Relaxed surfaces of Pb2GeO4 (P42/mbc)

Miller indices refer to the conventional cell with roughly a = 8.6 Å, c = 6.0 Å. A slab's termination, or an adsorbate's site, needn't be the most stable one. Unless it was free, the lattice is the bulk crystal's, which may come from another functional.

A (111) slab (12 Ge, 48 O and 24 Pb atoms), relaxed in r2SCAN+rVV10:
84
Lattice="10.3625 0 0 3.3343 9.8114 0 0 0 27.57" pbc="T T F"
O 10.958 4.479 7.319
Pb 10.668 8.883 7.465
Pb 10.246 2.404 7.597
O 8.633 8.141 7.828
O 3.624 1.133 8.343
Pb 7.577 6.262 8.52
O 11.562 7.111 8.557
Ge 11.176 5.372 8.772
Pb 3.679 6.561 8.804
Ge 7.82 9.497 8.789
O 6.274 0.39 8.904
O 6.305 8.234 8.856
O 8.654 2.687 9.171
O 11.092 2.521 9.611
Pb 6.488 2.576 9.61
O 2.297 5.111 9.785
O 9.787 5.104 9.841
Pb 2.807 1.968 10.261
Ge 9.7 3.291 10.641
O 7.368 6.752 10.621
O 7.698 9.412 10.638
Ge 6.179 8.234 10.722
Pb 13.372 9.578 10.684
O 4.585 7.08 10.751
O 5.161 9.808 10.816
O 6.814 1.486 11.474
O 8.076 3.694 11.571
Pb 9.764 9.156 11.656
O 9.584 1.691 11.785
Pb 11.595 6.054 11.751
O 10.885 3.979 11.926
Pb 7.809 5.753 12.5
O 6.084 7.98 12.605
O 3.257 8.362 12.554
O 5.635 5.431 12.731
Ge 4.49 6.93 12.683
Ge 7.99 2.134 12.759
Pb 4.615 3.507 13.029
O 3.078 5.636 12.96
O 8.704 9.721 13.531
O 7.897 0.389 13.618
Pb 11.196 2.78 13.749
Pb 3.22 0.123 13.821
O 6.519 2.514 13.952
O 9.046 2.995 14.039
Pb 13.135 9.208 14.541
O 4.31 7.079 14.61
Ge 6.426 0.77 14.811
O 12.116 7.284 14.839
Ge 2.898 5.785 14.887
O 4.131 4.353 15.016
O 11.667 4.735 14.965
Pb 9.941 6.962 15.07
O 6.866 8.736 15.644
O 4.832 1.213 15.785
Pb 6.155 6.661 15.819
Pb 7.987 3.559 15.914
O 9.674 9.021 15.999
O 7.602 1.417 16.095
O 2.227 2.907 16.754
Ge 11.571 4.481 16.848
O 2.802 5.636 16.819
Pb 4.379 3.137 16.886
O 10.052 3.303 16.932
O 10.382 5.963 16.949
Ge 8.05 9.425 16.929
Pb 1.246 0.935 17.309
O 7.964 7.611 17.729
O 5.091 7.604 17.785
Pb 7.928 0.327 17.96
O 3.324 0.383 17.959
O 5.762 0.217 18.399
O 8.142 2.513 18.666
O 11.445 4.482 18.714
Ge 9.93 3.218 18.781
Pb 3.708 6.154 18.766
Ge 6.575 7.343 18.798
O 6.189 5.604 19.013
Pb 10.174 6.453 19.05
O 10.792 1.771 19.227
O 9.117 4.574 19.742
Pb 4.17 0.499 19.972
Pb 7.083 3.832 20.105
O 6.792 8.236 20.251

A (110) slab (8 Ge, 32 O and 16 Pb atoms), relaxed in r2SCAN+rVV10:
56
Lattice="5.878 0 0 0 12.0689 0 0 0 26.2541" pbc="T T F"
Pb 2.939 7.55 7.534
Pb 0 10.553 7.534
O 1.47 9.052 8.069
O 4.409 9.052 8.069
Pb 2.939 0.534 8.747
Pb 0 5.5 8.747
O 2.939 2.9 9.038
O 0 3.134 9.038
O 2.939 7.703 9.793
O 0 10.4 9.793
O 0 7.844 10.04
Ge 1.47 9.052 9.987
Ge 4.409 9.052 9.987
O 2.939 10.26 10.04
O 1.501 1.128 10.245
O 4.378 1.128 10.245
Ge 1.47 3.017 10.234
Ge 4.409 3.017 10.234
O 1.438 4.907 10.245
O 4.44 4.907 10.245
Pb 0 0.101 11.398
Pb 2.939 5.933 11.398
O 0 2.834 11.568
O 2.939 3.201 11.568
O 1.47 9.052 11.836
O 4.409 9.052 11.836
Pb 0 7.812 12.897
Pb 2.939 10.291 12.897
Pb 2.939 1.778 13.357
Pb 0 4.257 13.357
O 1.47 3.017 14.418
O 4.409 3.017 14.418
O 2.939 8.868 14.686
O 0 9.235 14.686
Pb 2.939 6.136 14.856
Pb 0 11.968 14.856
O 1.438 7.162 16.009
O 4.44 7.162 16.009
Ge 1.47 9.052 16.021
Ge 4.409 9.052 16.021
O 1.501 10.941 16.009
O 4.378 10.941 16.009
O 2.939 1.809 16.214
O 0 4.225 16.214
Ge 1.47 3.017 16.267
Ge 4.409 3.017 16.267
O 0 1.669 16.461
O 2.939 4.366 16.461
O 0 8.935 17.216
O 2.939 9.169 17.216
Pb 0 6.569 17.507
Pb 2.939 11.535 17.507
O 1.47 3.017 18.186
O 4.409 3.017 18.186
Pb 0 1.516 18.72
Pb 2.939 4.519 18.72

A (101) slab (12 Ge, 48 O and 24 Pb atoms), relaxed in r2SCAN+rVV10 with the first 28 atoms held:
84
Lattice="8.534 0 0 0 10.3625 0 0 0 28.0302" pbc="T T F"
O 7.205 1.748 12.051
O 5.596 6.93 12.051
O 7.548 9.519 12.052
O 5.073 4.189 12.154
Pb 2.932 9.22 12.258
Pb 7.365 3.902 12.352
Ge 0 0.654 12.805
Ge 4.267 5.835 12.805
Pb 3.098 2.586 13.258
Pb 7.199 7.631 13.352
O 0.806 2.299 13.456
O 2.938 4.74 13.559
O 3.281 7.332 13.558
O 1.329 9.921 13.559
O 7.205 3.416 14.471
O 5.253 6.005 14.472
O 5.596 8.597 14.471
O 7.728 0.675 14.575
Pb 1.335 5.706 14.678
Pb 5.436 0.388 14.772
Ge 0 2.321 15.225
Ge 4.267 7.502 15.225
Pb 1.169 9.435 15.678
Pb 5.602 4.117 15.773
O 3.461 9.148 15.876
O 1.329 1.226 15.979
O 0.986 3.818 15.978
O 2.938 6.407 15.979
O 8.056 8.77 6.819
O 5.106 3.461 7.081
Pb 7.629 0.451 7.391
Pb 3.843 5.397 7.427
O 7.007 6.242 7.49
Pb 2.875 9.676 7.574
O 5.334 0.537 7.734
Ge 8.235 7.434 7.897
O 2.902 1.558 8.001
Ge 4.584 2.08 8.066
O 1.323 6.782 8.151
Pb 7.016 4.224 8.281
O 1.279 9.909 8.932
O 2.916 4.308 9.003
O 5.367 5.222 9.433
O 7.45 0.146 9.573
O 7.754 7.866 9.628
Pb 1.348 2.184 9.653
O 5.13 2.641 9.693
Pb 5.405 7.418 9.93
Pb 1.266 6.036 10.333
Ge 4.109 4.145 10.436
Ge 0.199 9.416 10.366
Pb 5.773 0.578 10.899
O 2.881 2.941 11.123
O 3.447 5.834 11.104
O 1.36 8.172 11.095
O 1.045 0.519 11.272
O 7.489 2.456 16.758
O 5.653 0.033 16.908
O 7.174 5.166 16.935
O 5.087 7.503 16.926
Pb 2.761 2.397 17.131
Ge 4.425 9.192 17.594
Ge 8.335 3.921 17.664
Pb 7.268 7.301 17.697
Pb 3.129 5.92 18.1
O 3.404 0.334 18.337
Pb 7.186 0.791 18.377
O 0.78 5.472 18.402
O 1.084 2.829 18.457
O 3.167 8.115 18.597
O 5.618 9.03 19.027
O 7.255 3.428 19.098
Pb 1.518 9.113 19.749
O 7.211 6.555 19.879
Ge 3.95 0.895 19.964
O 5.632 1.416 20.029
Ge 0.299 5.903 20.133
O 3.2 2.438 20.297
Pb 5.659 3.661 20.456
O 1.527 7.095 20.54
Pb 0.905 2.524 20.639
Pb 4.691 7.94 20.603
O 3.428 9.876 20.95
O 0.478 4.567 21.212

A (100) slab (8 Ge, 32 O and 16 Pb atoms), relaxed in r2SCAN+rVV10:
56
Lattice="5.878 0 0 0 8.534 0 0 0 33.0857" pbc="T T F"
Pb 2.939 4.145 7.446
O 1.509 3.134 8.731
O 4.369 3.134 8.731
Pb 0 1.638 9.102
O 2.939 5.237 9.366
O 0 5.253 9.547
Ge 1.479 4.316 10.23
Ge 4.399 4.316 10.23
O 0 3.062 10.9
O 2.939 3.37 11.115
Pb 0 7.065 11.239
Pb 2.939 1.045 11.444
O 1.419 5.451 11.69
O 4.459 5.451 11.69
O 1.482 1.237 13.045
O 4.396 1.237 13.045
Pb 0 2.827 13.246
Pb 2.939 5.381 13.241
O 2.939 7.648 13.413
O 0 7.487 13.598
Ge 1.463 8.454 14.389
Ge 4.415 8.454 14.389
O 0 0.933 15.197
O 2.939 0.719 15.379
Pb 0 5.521 15.578
O 1.467 7.124 15.724
O 4.411 7.124 15.724
Pb 2.939 2.999 15.76
Pb 2.939 7.266 17.326
O 1.467 2.857 17.361
O 4.411 2.857 17.361
Pb 0 1.254 17.508
O 2.939 4.986 17.707
O 0 5.2 17.889
Ge 1.463 4.187 18.697
Ge 4.415 4.187 18.697
O 0 3.22 19.488
O 2.939 3.381 19.673
Pb 2.939 1.114 19.845
Pb 0 7.094 19.84
O 1.482 5.504 20.04
O 4.396 5.504 20.04
O 1.419 1.184 21.395
O 4.459 1.184 21.395
Pb 2.939 5.312 21.641
Pb 0 2.798 21.847
O 2.939 7.637 21.971
O 0 7.329 22.186
Ge 1.479 0.049 22.855
Ge 4.399 0.049 22.855
O 0 0.986 23.538
O 2.939 0.97 23.72
Pb 0 5.905 23.983
O 1.509 7.401 24.354
O 4.369 7.401 24.354
Pb 2.939 8.412 25.64
